Relaxed surfaces of ZnSb4N6H18S7 (P-1)

Miller indices refer to the conventional cell with roughly a = 7.3 Å, b = 12.1 Å, c = 13.1 Å, alpha = 103.3°, beta = 90.1°, gamma = 99.8°. A slab's termination, or an adsorbate's site, needn't be the most stable one. Unless it was free, the lattice is the bulk crystal's, which may come from another functional.

A (001) slab (72 H, 24 N, 28 S, 16 Sb and 4 Zn atoms), relaxed in r2SCAN+rVV10 with the first 80 atoms held:
144
Lattice="7.1788 0 0 -1.9875 11.5387 0 0 0 38.1323" pbc="T T F"
Sb 2.301 9.898 12.292
S 6.174 4.367 12.795
S 2.445 5.151 12.847
Sb 4.403 2.333 13.016
Sb 0.889 2.874 13.061
S 2.846 0.056 13.23
S 6.296 0.84 13.282
Sb 1.002 6.848 13.785
S 2.674 8.595 14.406
H 5.331 10.237 14.493
H -0.339 9.666 14.565
H 5.559 8.66 14.806
N -1.254 9.587 15.002
Sb 4.335 5.281 15.279
S 4.08 2.849 15.44
H 2.764 0.074 15.796
H 6.154 0.389 15.867
Sb 0.708 4.021 16.5
H 3.787 8.566 16.738
N 2.418 0.008 16.751
N 6.458 0.166 16.812
S 2.392 5.848 16.76
H 1.068 8.61 16.796
H 2.163 0.95 17.05
Zn -1.188 10.131 17.13
H 6.815 1.033 17.218
S 5.987 5.456 17.216
H 1.206 11.268 17.346
H 3.648 11.459 17.356
H -0.018 7.662 17.534
N 0.339 8.616 17.505
N 4.359 8.759 17.557
H 4.65 7.861 17.931
H 4.994 3.411 18.317
H 3.742 9.174 18.257
H 0.812 8.782 18.392
S 0.989 2.789 18.483
H 3.487 2.824 18.591
H 4.786 1.866 18.822
N 4.448 2.816 18.937
N -1.094 10.765 19.195
H 0.556 0.176 19.31
H -0.133 10.756 19.541
S 2.365 10.791 19.649
H 2.542 4.798 19.741
H -1.64 10.169 19.815
H -0.388 4.407 19.876
H 5.883 5.719 20.201
N 6.173 4.821 20.576
N 3.015 4.965 20.627
H 3.372 5.918 20.599
H -0.294 2.121 20.777
H 2.148 2.312 20.786
H 5.705 1.009 20.915
S 4.546 8.125 20.916
Zn 4.542 3.449 21.003
H 3.179 1.092 21.082
N 6.062 1.876 21.32
H 2.286 4.97 21.336
N 2.924 2.033 21.381
H -0.433 5.015 21.394
S 0.962 7.732 21.372
Sb 2.646 9.56 21.632
H 6.366 1.653 22.266
H 2.578 1.968 22.336
S -0.726 10.732 22.692
Sb -0.981 8.3 22.854
N 4.608 3.994 23.131
H 4.974 4.92 23.326
H 5.202 3.343 23.64
H 3.693 3.915 23.567
S 0.68 4.985 23.726
Sb 2.352 6.733 24.347
S 6.224 1.201 24.85
S 2.495 1.986 24.903
Sb 2.465 10.706 25.071
Sb -1.049 11.247 25.116
S 0.909 8.429 25.285
S 4.359 9.213 25.338
Sb 1.053 3.682 25.841
H 0.958 4.102 6.338
N 0.882 3.981 7.343
H 0.071 3.379 7.478
H 1.684 3.405 7.601
H -0.747 7.631 7.687
S 4.283 2.578 7.798
H 2.736 8.087 7.934
H -1.455 8.955 8.337
N -1.149 8.003 8.542
H -0.361 5.205 8.831
H 2.199 5.414 8.772
S 4.583 11.372 8.758
H 5.487 4.305 8.935
N 3.097 8.196 8.877
H 3.433 9.164 8.93
H 3.329 4.349 9.172
H -0.382 8.098 9.209
N 5.945 5.126 9.356
N 2.985 5.288 9.41
S 0.998 10.861 9.426
Zn 4.543 6.714 9.459
H 2.288 8.151 9.497
Sb 4.661 1.232 9.63
H 6.209 4.834 10.301
H 2.584 5.222 10.348
S 1.223 2.388 10.637
Sb -1.035 11.481 10.731
N 4.687 7.206 11.457
S 0.652 8.128 11.646
H 5.116 8.11 11.648
H 5.274 6.512 11.923
H 3.791 7.159 11.94
H -0.437 6.422 26.193
H 5.259 7.068 26.209
S 2.702 5.452 26.486
H 5.417 5.471 26.484
N 5.845 6.374 26.676
Sb 4.389 2.099 27.401
S 2.131 11.193 27.495
H 0.77 8.359 27.784
H 4.324 8.747 27.831
Sb 0.68 0.81 28.503
H 1.066 5.429 28.635
S 2.356 2.719 28.706
Zn 5.989 6.867 28.673
N 0.369 8.292 28.723
N 4.587 8.454 28.776
H 3.736 5.482 28.924
H 0.025 9.232 28.961
H -0.079 4.416 29.202
H 5.045 9.275 29.197
N 0.257 5.384 29.255
H 3.715 8.376 29.301
S 5.95 2.209 29.375
H 1.155 8.166 29.36
N 4.503 5.577 29.59
H 4.809 4.626 29.795
H 0.618 5.494 30.198
S -0.929 11.003 30.335
H 4.101 5.95 30.445
H 1.67 10.176 30.531
H 3.283 10.202 30.655
N 2.472 9.599 30.789
H 2.396 9.479 31.794

A (001) slab (36 H, 12 N, 14 S, 8 Sb and 2 Zn atoms), relaxed in r2SCAN+rVV10 with the first 30 atoms held:
72
Lattice="7.1788 0 0 -1.9875 11.5387 0 0 0 26.2485" pbc="T T F"
H 4.944 6.577 10.964
S 0.939 5.955 11.13
H 3.437 5.99 11.239
H 4.736 5.031 11.469
N 4.398 5.982 11.584
N 0.843 2.392 11.843
H 0.506 3.342 11.958
H 1.804 2.383 12.188
S 4.302 2.418 12.297
H 2.492 7.964 12.388
H 0.297 1.796 12.462
H -0.438 7.572 12.523
H -1.346 8.885 12.848
N -1.055 7.987 13.223
H 3.322 9.084 13.246
N 2.964 8.13 13.274
H -0.344 5.287 13.424
H 2.098 5.478 13.433
H 5.655 4.175 13.562
Zn 4.492 6.615 13.65
S 4.495 11.29 13.563
H 3.129 4.258 13.73
N 6.012 5.041 13.967
N 2.874 5.199 14.028
H 2.236 8.136 13.984
H -0.483 8.181 14.041
S 0.912 10.898 14.019
Sb 4.584 1.187 14.279
H 6.316 4.819 14.913
H 2.528 5.133 14.983
H 0.252 0.709 7.215
H 1.866 0.726 7.417
N 0.988 0.573 7.9
Sb 4.279 8.098 7.965
S 4.05 5.809 8.109
H -1.017 11.126 8.168
H 2.605 3.436 8.465
H 6.09 3.534 8.526
Sb 0.763 7.166 9.098
N 2.354 3.123 9.401
N 6.494 3.245 9.415
H 5.675 0.115 9.461
S 2.437 8.957 9.482
S -1.139 8.699 9.7
Zn 0.817 1.644 9.834
H -0.285 4.103 9.812
H 3.224 2.852 9.853
H 2.075 3.986 9.882
H 5.708 3.028 10.027
H 0.681 10.973 9.996
N 6.314 0.304 10.229
H 4.632 10.923 10.545
N 2.277 0.16 10.596
H 3.063 0.642 11.038
H 5.746 0.685 10.988
H -0.147 11.186 11.361
S 1.286 2.245 15.442
Sb -0.967 11.337 15.649
N 4.578 7.058 15.787
H 5.106 7.888 16.047
H 3.654 7.144 16.204
S 0.713 7.994 16.168
H 5.017 6.289 16.292
Sb 2.401 9.784 16.846
Sb 4.517 2.045 17.357
S 6.059 4.115 17.477
S 2.427 4.979 17.537
Sb 0.96 2.922 17.806
S 0.819 11.368 17.774
S 6.242 0.534 17.877
Sb 1.052 6.854 18.321
S 2.894 8.387 18.836

A (001) slab (72 H, 24 N, 28 S, 16 Sb and 4 Zn atoms), relaxed in r2SCAN+rVV10 with the first 92 atoms held:
144
Lattice="7.1788 0 0 -1.9875 11.5387 0 0 0 38.3039" pbc="T T F"
H 1.804 2.383 12.188
S 4.302 2.418 12.297
H 2.492 7.964 12.388
H 0.297 1.796 12.462
H -0.438 7.572 12.523
H -1.346 8.885 12.848
N -1.055 7.987 13.223
H 3.322 9.084 13.246
N 2.964 8.13 13.274
H -0.344 5.287 13.424
H 2.098 5.478 13.433
H 5.655 4.175 13.562
Zn 4.492 6.615 13.65
S 4.495 11.29 13.563
H 3.129 4.258 13.73
N 6.012 5.041 13.967
N 2.874 5.199 14.028
H 2.236 8.136 13.984
H -0.483 8.181 14.041
S 0.912 10.898 14.019
Sb 4.584 1.187 14.279
H 6.316 4.819 14.913
H 2.528 5.133 14.983
S 1.211 2.359 15.339
Sb -1.032 11.465 15.501
N 4.558 7.159 15.778
H 4.924 8.086 15.973
H 3.643 7.08 16.214
H 5.152 6.509 16.287
S 0.63 8.151 16.374
Sb 2.301 9.898 16.994
S 6.174 4.367 17.497
S 2.445 5.151 17.55
Sb 4.403 2.333 17.719
Sb 0.889 2.874 17.764
S 2.846 0.056 17.932
S 6.296 0.84 17.985
Sb 1.002 6.848 18.488
S 2.674 8.595 19.108
H 5.331 10.237 19.195
H -0.339 9.666 19.268
H 5.559 8.66 19.509
N -1.254 9.587 19.704
Sb 4.335 5.281 19.981
S 4.08 2.849 20.143
H 2.764 0.074 20.499
H 6.154 0.389 20.569
Sb 0.708 4.021 21.203
H 3.787 8.566 21.441
N 2.418 0.008 21.454
N 6.458 0.166 21.515
S 2.392 5.848 21.463
H 1.068 8.61 21.499
H 2.163 0.95 21.753
Zn -1.188 10.131 21.832
H 6.815 1.033 21.92
S 5.987 5.456 21.919
H 1.206 11.268 22.049
H 3.648 11.459 22.058
H -0.018 7.662 22.236
N 0.339 8.616 22.208
N 4.359 8.759 22.259
H 4.65 7.861 22.634
H 4.994 3.411 23.02
H 3.742 9.174 22.959
H 0.812 8.782 23.094
S 0.989 2.789 23.185
H 3.487 2.824 23.294
H 4.786 1.866 23.525
N 4.448 2.816 23.64
N -1.094 10.765 23.898
H 0.556 0.176 24.013
H -0.133 10.756 24.244
H 2.542 4.798 24.443
S 2.365 10.791 24.352
H -1.64 10.169 24.518
H -0.388 4.407 24.578
H 5.883 5.719 24.904
N 6.173 4.821 25.278
N 3.015 4.965 25.33
H 3.372 5.918 25.301
H -0.294 2.121 25.479
H 2.148 2.312 25.489
H 5.705 1.009 25.617
S 4.546 8.125 25.619
Zn 4.542 3.449 25.705
H 3.179 1.092 25.785
N 6.062 1.876 26.022
H 2.286 4.97 26.039
N 2.924 2.033 26.084
H -0.433 5.015 26.097
S 0.962 7.732 26.075
H 0.251 0.596 7.243
H 1.867 0.632 7.436
N 0.992 0.478 7.926
Sb 4.257 8.041 7.993
S 4.13 5.747 8.123
H -1.001 11.036 8.212
H 2.651 3.345 8.459
H 6.101 3.403 8.469
Sb 0.733 7.097 9.117
N 2.362 3.059 9.391
N 6.489 3.147 9.373
H 5.7 0.001 9.489
S 2.444 8.835 9.586
S -1.128 8.69 9.681
Zn 0.825 1.578 9.836
H 2.056 3.932 9.837
H -0.305 4.02 9.752
H 3.212 2.808 9.893
H 5.694 2.943 9.978
H 0.728 10.942 10.024
N 6.306 0.255 10.266
N 2.302 0.123 10.616
H 4.608 10.906 10.671
H 5.708 0.703 10.964
H 4.82 6.776 10.973
H 3.071 0.635 11.055
S 0.845 5.831 11.12
H 3.449 5.941 11.24
H 4.901 5.21 11.355
H -0.109 11.145 11.385
N 4.404 6.068 11.58
N 0.847 2.371 11.827
H 0.502 3.327 11.892
Sb 2.667 9.461 26.252
H 6.37 1.652 26.968
H 2.578 1.97 27.041
S -0.634 10.605 27.495
N 4.631 3.894 27.838
Sb -0.903 8.167 27.757
H 5.162 4.723 28.095
S 0.762 4.818 28.207
H 5.073 3.123 28.337
H 3.711 3.98 28.264
Sb 2.457 6.615 28.876
Sb 2.592 10.414 29.262
S 6.109 0.946 29.475
S 2.483 1.812 29.584
S 0.873 8.2 29.813
Sb -0.979 11.301 29.846
S 4.302 8.892 29.875
Sb 1.105 3.688 30.362
S 2.946 5.226 30.872
